Relaxed structures from a DFT study of an adlayer of C6H6 on W(110)

They can include metastable forms and reference structures, such as a clean host or a free molecule. Learned potentials proposed many of the starting structures, and made any amorphous part.

A slab (C24H24W64), relaxed in rev-vdW-DF2 with the first 32 atoms held:
112
Lattice="10.9878 0 0 -3.6626 10.3594 0 0 0 22.5" pbc="T T F"
W 0 0 6
W 2.747 0 6
W 5.494 0 6
W 8.241 0 6
W -0.916 2.59 6
W 1.831 2.59 6
W 4.578 2.59 6
W 7.325 2.59 6
W -1.831 5.18 6
W 0.916 5.18 6
W 3.663 5.18 6
W 6.41 5.18 6
W -2.747 7.769 6
W 0 7.769 6
W 2.747 7.769 6
W 5.494 7.769 6
W 0.916 1.295 8.243
W 3.663 1.295 8.243
W 6.41 1.295 8.243
W 9.156 1.295 8.243
W 0 3.885 8.243
W 2.747 3.885 8.243
W 5.494 3.885 8.243
W 8.241 3.885 8.243
W -0.916 6.475 8.243
W 1.831 6.475 8.243
W 4.578 6.475 8.243
W 7.325 6.475 8.243
W -1.831 9.064 8.243
W 0.916 9.064 8.243
W 3.663 9.064 8.243
W 6.41 9.064 8.243
W 0.009 0.003 10.482
W 2.752 0.015 10.489
W 1.814 2.599 10.476
W 4.564 2.591 10.478
W 7.32 2.573 10.49
W 10.063 2.585 10.483
W -1.822 5.183 10.482
W 0.921 5.195 10.489
W 3.677 5.177 10.478
W 6.427 5.169 10.479
W -0.017 7.779 10.476
W 2.733 7.77 10.478
W 5.488 7.752 10.49
W 8.232 7.764 10.483
W 4.596 10.349 10.478
W 1.846 10.356 10.478
W 6.395 1.235 12.639
W 3.678 1.348 12.633
W 4.564 6.414 12.639
W 1.847 6.528 12.633
W 9.171 1.205 12.737
W 0.902 1.374 12.731
W 5.498 3.838 12.725
W 8.269 3.833 12.739
W -0.029 3.931 12.741
W 2.735 3.926 12.726
W 7.34 6.384 12.737
W -0.93 6.554 12.732
W 3.666 9.018 12.725
W 6.438 9.013 12.739
W -1.86 9.111 12.741
W 0.904 9.105 12.726
C 2.672 2.52 14.642
C 0.841 7.7 14.642
C 7.375 0.027 14.664
C 6.772 3.094 14.741
C 5.544 5.207 14.664
C 4.941 8.273 14.741
C 9.837 0.005 14.822
C 0.213 2.549 14.81
C 1.457 4.638 14.779
C 8.006 5.185 14.822
C -1.618 7.729 14.81
C -0.374 9.818 14.779
C 8.621 0.781 14.864
C 1.427 1.771 14.857
C 5.538 3.785 14.898
C 8.046 3.752 14.882
C 2.688 3.941 14.903
C 0.181 3.983 14.889
C 6.79 5.96 14.864
C -0.404 6.95 14.857
C 6.215 8.932 14.882
C 3.707 8.964 14.898
C 0.857 9.12 14.903
C -1.65 9.162 14.889
H 6.441 0.497 15.001
H 3.609 2.041 14.961
H 4.61 5.677 15.001
H 1.778 7.22 14.961
H 6.728 2.079 15.106
H 4.897 7.259 15.107
H 3.331 0.466 15.165
H -0.675 2.114 15.239
H 1.499 5.646 15.165
H -2.506 7.294 15.239
H 10.72 0.445 15.257
H 8.889 5.625 15.257
H 4.769 3.275 15.467
H 8.813 3.304 15.509
H -0.592 4.424 15.516
H 3.465 4.432 15.477
H 2.938 8.454 15.467
H 6.982 8.485 15.51
H -2.423 9.603 15.516
H 1.634 9.611 15.477
H 1.461 0.973 15.601
H 8.588 1.578 15.609
H -0.37 6.152 15.601
H 6.757 6.757 15.61

A slab (C24H24W64), relaxed in rev-vdW-DF2 with the first 32 atoms held:
112
Lattice="10.9878 0 0 -3.6626 10.3594 0 0 0 22.5" pbc="T T F"
W 0 0 6
W 2.747 0 6
W 5.494 0 6
W 8.241 0 6
W -0.916 2.59 6
W 1.831 2.59 6
W 4.578 2.59 6
W 7.325 2.59 6
W -1.831 5.18 6
W 0.916 5.18 6
W 3.663 5.18 6
W 6.41 5.18 6
W -2.747 7.769 6
W 0 7.769 6
W 2.747 7.769 6
W 5.494 7.769 6
W 0.916 1.295 8.243
W 3.663 1.295 8.243
W 6.41 1.295 8.243
W 9.156 1.295 8.243
W 0 3.885 8.243
W 2.747 3.885 8.243
W 5.494 3.885 8.243
W 8.241 3.885 8.243
W -0.916 6.475 8.243
W 1.831 6.475 8.243
W 4.578 6.475 8.243
W 7.325 6.475 8.243
W -1.831 9.064 8.243
W 0.916 9.064 8.243
W 3.663 9.064 8.243
W 6.41 9.064 8.243
W 0.012 0.001 10.478
W 5.506 0.001 10.478
W -0.915 2.589 10.493
W 1.841 2.591 10.468
W 4.579 2.589 10.493
W 7.335 2.591 10.468
W -1.823 5.173 10.463
W 0.913 5.173 10.482
W 3.671 5.173 10.463
W 6.407 5.173 10.482
W -0.01 7.776 10.469
W 2.743 7.769 10.492
W 5.484 7.776 10.469
W 8.237 7.769 10.492
W -0.897 10.354 10.508
W 4.597 10.354 10.508
W 1.823 6.467 12.567
W 7.317 6.467 12.568
W 3.705 1.248 12.692
W 9.198 1.248 12.692
W 0.967 1.292 12.669
W 6.461 1.292 12.668
W 2.756 3.852 12.705
W 8.249 3.852 12.704
W -0.902 6.455 12.734
W 4.592 6.455 12.734
W 0.033 3.862 12.767
W 5.527 3.862 12.767
W -1.838 9.03 12.75
W 0.918 9.034 12.754
W 3.656 9.03 12.751
W 6.412 9.034 12.754
C 2.998 5.695 14.473
C 8.492 5.696 14.474
C 4.403 0.087 14.695
C 9.896 0.086 14.695
H 2.119 6.345 14.66
H 7.614 6.347 14.661
C 1.363 0.598 14.831
C 6.857 0.597 14.83
C 0.007 1.033 14.803
C 5.502 1.034 14.803
C 3.844 3.439 14.828
C 9.337 3.439 14.828
C 2.719 4.307 14.835
C 8.213 4.307 14.835
C -1.232 6.304 14.9
C 4.261 6.304 14.899
C -0.302 3.98 14.96
C 5.192 3.98 14.96
C -0.151 5.404 15.022
C 5.342 5.404 15.021
C 1.017 9.044 14.963
C 6.511 9.044 14.963
C -2.018 9.527 14.973
C 3.476 9.526 14.972
H 3.481 0.432 15.147
H 8.975 0.431 15.148
C 2.366 8.66 15.066
C 7.86 8.66 15.067
H 3.663 2.462 15.269
H 9.156 2.462 15.269
H 2.017 1.298 15.357
H 7.512 1.297 15.356
H -0.185 1.898 15.412
H 5.311 1.898 15.412
H 0.287 8.391 15.431
H 5.781 8.39 15.431
H 0.411 3.406 15.548
H 5.905 3.407 15.549
H 1.902 4.078 15.509
H 7.396 4.08 15.51
H 0.744 5.78 15.511
H 6.237 5.782 15.511
H -1.194 7.23 15.467
H 4.299 7.23 15.466
H 2.542 7.695 15.523
H 8.037 7.695 15.524
H -1.165 9.236 15.579
H 4.328 9.235 15.579

A slab (C24H24W64), relaxed in rev-vdW-DF2 with the first 32 atoms held:
112
Lattice="10.9878 0 0 -3.6626 10.3594 0 0 0 22.5" pbc="T T F"
W 0 0 6
W 2.747 0 6
W 5.494 0 6
W 8.241 0 6
W -0.916 2.59 6
W 1.831 2.59 6
W 4.578 2.59 6
W 7.325 2.59 6
W -1.831 5.18 6
W 0.916 5.18 6
W 3.663 5.18 6
W 6.41 5.18 6
W -2.747 7.769 6
W 0 7.769 6
W 2.747 7.769 6
W 5.494 7.769 6
W 0.916 1.295 8.243
W 3.663 1.295 8.243
W 6.41 1.295 8.243
W 9.156 1.295 8.243
W 0 3.885 8.243
W 2.747 3.885 8.243
W 5.494 3.885 8.243
W 8.241 3.885 8.243
W -0.916 6.475 8.243
W 1.831 6.475 8.243
W 4.578 6.475 8.243
W 7.325 6.475 8.243
W -1.831 9.064 8.243
W 0.916 9.064 8.243
W 3.663 9.064 8.243
W 6.41 9.064 8.243
W 1.825 2.598 10.47
W 4.58 2.586 10.482
W 7.324 2.595 10.475
W 10.07 2.575 10.498
W -1.809 5.176 10.472
W 0.919 5.171 10.481
W 3.681 5.177 10.474
W 6.413 5.17 10.504
W -0.006 7.778 10.471
W 2.748 7.766 10.482
W 5.492 7.775 10.475
W 8.239 7.755 10.498
W 4.583 10.35 10.505
W -3.64 10.356 10.474
W -0.912 10.35 10.481
W 1.85 10.357 10.474
W 9.15 1.238 12.623
W 3.636 1.308 12.568
W 7.32 6.42 12.617
W 1.806 6.489 12.567
W 0.957 1.271 12.735
W 6.443 1.356 12.746
W 2.793 3.898 12.742
W 8.288 3.857 12.733
W -0.875 6.451 12.738
W 4.611 6.534 12.746
W 6.457 9.037 12.736
W 0.962 9.077 12.747
W 0.053 3.832 12.757
W 5.506 3.865 12.79
W -1.779 9.013 12.758
W 3.674 9.045 12.786
C 4.793 0.609 14.467
C 2.973 5.805 14.467
C 10.236 0.219 14.575
H 3.848 1.17 14.638
C 8.429 5.42 14.558
H 2.034 6.377 14.637
H 9.304 0.717 14.842
C 9.591 3.31 14.79
C 4.085 3.693 14.85
C 2.835 4.396 14.845
H 7.498 5.929 14.813
C 7.773 8.489 14.808
C 0.461 0.978 14.912
C 5.943 1.372 14.936
C -0.132 3.994 14.944
C 8.35 3.999 14.875
C -1.341 6.165 14.912
C 4.133 6.551 14.94
C 2.273 8.877 14.857
C -1.96 9.187 14.945
C 6.522 9.157 14.884
C 1.012 9.559 14.851
C 1.662 0.256 15.028
C 5.354 4.4 14.961
C -0.154 5.42 15.034
C 3.533 9.599 14.957
C 7.141 0.679 15.082
C 5.318 5.838 15.09
H 9.574 2.311 15.196
H 7.772 7.491 15.217
H 4.048 2.732 15.352
H 2.252 7.917 15.362
H 2.483 0.752 15.541
H 0.375 1.86 15.536
H 5.824 2.3 15.472
H 0.64 3.474 15.496
H 7.585 3.564 15.505
H 0.677 5.902 15.544
H -1.416 7.049 15.535
H 4.03 7.487 15.468
H -1.184 8.678 15.501
H 5.753 8.694 15.49
H 6.085 3.932 15.615
H 2.114 4.122 15.613
H 4.274 9.142 15.608
H 0.298 9.277 15.622
H 7.916 1.19 15.654
H 6.104 6.334 15.661

A slab (C24H24W64), relaxed in rev-vdW-DF2 with the first 32 atoms held:
112
Lattice="10.9878 0 0 -3.6626 10.3594 0 0 0 22.5" pbc="T T F"
W 0 0 6
W 2.747 0 6
W 5.494 0 6
W 8.241 0 6
W -0.916 2.59 6
W 1.831 2.59 6
W 4.578 2.59 6
W 7.325 2.59 6
W -1.831 5.18 6
W 0.916 5.18 6
W 3.663 5.18 6
W 6.41 5.18 6
W -2.747 7.769 6
W 0 7.769 6
W 2.747 7.769 6
W 5.494 7.769 6
W 0.916 1.295 8.243
W 3.663 1.295 8.243
W 6.41 1.295 8.243
W 9.156 1.295 8.243
W 0 3.885 8.243
W 2.747 3.885 8.243
W 5.494 3.885 8.243
W 8.241 3.885 8.243
W -0.916 6.475 8.243
W 1.831 6.475 8.243
W 4.578 6.475 8.243
W 7.325 6.475 8.243
W -1.831 9.064 8.243
W 0.916 9.064 8.243
W 3.663 9.064 8.243
W 6.41 9.064 8.243
W 1.825 2.598 10.471
W 4.579 2.586 10.482
W 7.323 2.596 10.475
W 10.07 2.575 10.498
W -1.809 5.176 10.473
W 0.919 5.171 10.481
W 3.681 5.178 10.474
W 6.413 5.17 10.505
W -0.007 7.778 10.471
W 2.748 7.766 10.482
W 5.492 7.775 10.475
W 8.239 7.755 10.498
W 4.582 10.35 10.505
W -3.64 10.356 10.473
W -0.912 10.351 10.481
W 1.85 10.357 10.474
W 9.15 1.239 12.62
W 3.636 1.309 12.568
W 7.319 6.419 12.62
W 1.805 6.489 12.567
W 0.956 1.272 12.737
W 6.443 1.356 12.745
W 2.793 3.898 12.745
W 8.288 3.857 12.734
W -0.875 6.451 12.737
W 4.612 6.536 12.745
W 6.457 9.036 12.734
W 0.962 9.078 12.745
W 0.052 3.832 12.758
W 5.505 3.866 12.788
W -1.779 9.012 12.758
W 3.674 9.046 12.787
C 4.798 0.621 14.467
C 2.967 5.8 14.467
C 10.248 0.229 14.566
H 3.856 1.187 14.638
C 8.416 5.407 14.566
H 2.024 6.365 14.638
H 9.317 0.732 14.828
C 9.598 3.309 14.798
C 2.839 4.39 14.848
H 7.484 5.91 14.829
C 7.766 8.489 14.797
C 1.008 9.571 14.849
C 0.476 0.981 14.913
C 5.954 1.376 14.938
C 4.096 3.699 14.853
C -0.13 4 14.944
C 8.352 3.986 14.879
C -1.356 6.16 14.913
C 4.122 6.555 14.938
C 2.263 8.879 14.854
C -1.962 9.179 14.945
C 6.52 9.167 14.879
C 1.67 0.247 15.033
C 5.36 4.414 14.958
C -0.162 5.427 15.032
C 3.528 9.593 14.958
C 7.146 0.673 15.084
C 5.314 5.853 15.084
H 9.59 2.31 15.205
H 7.757 7.489 15.204
H 4.068 2.739 15.358
H 2.235 7.918 15.357
H 2.496 0.735 15.544
H 0.396 1.864 15.536
H 5.843 2.307 15.469
H 0.644 3.485 15.498
H 7.585 3.537 15.498
H 0.664 5.916 15.544
H -1.438 7.043 15.537
H 4.01 7.487 15.469
H -1.188 8.663 15.498
H 5.754 8.719 15.499
H 6.096 3.953 15.61
H 2.123 4.112 15.618
H 4.265 9.131 15.609
H 0.29 9.293 15.618
H 7.926 1.176 15.656
H 6.094 6.357 15.656
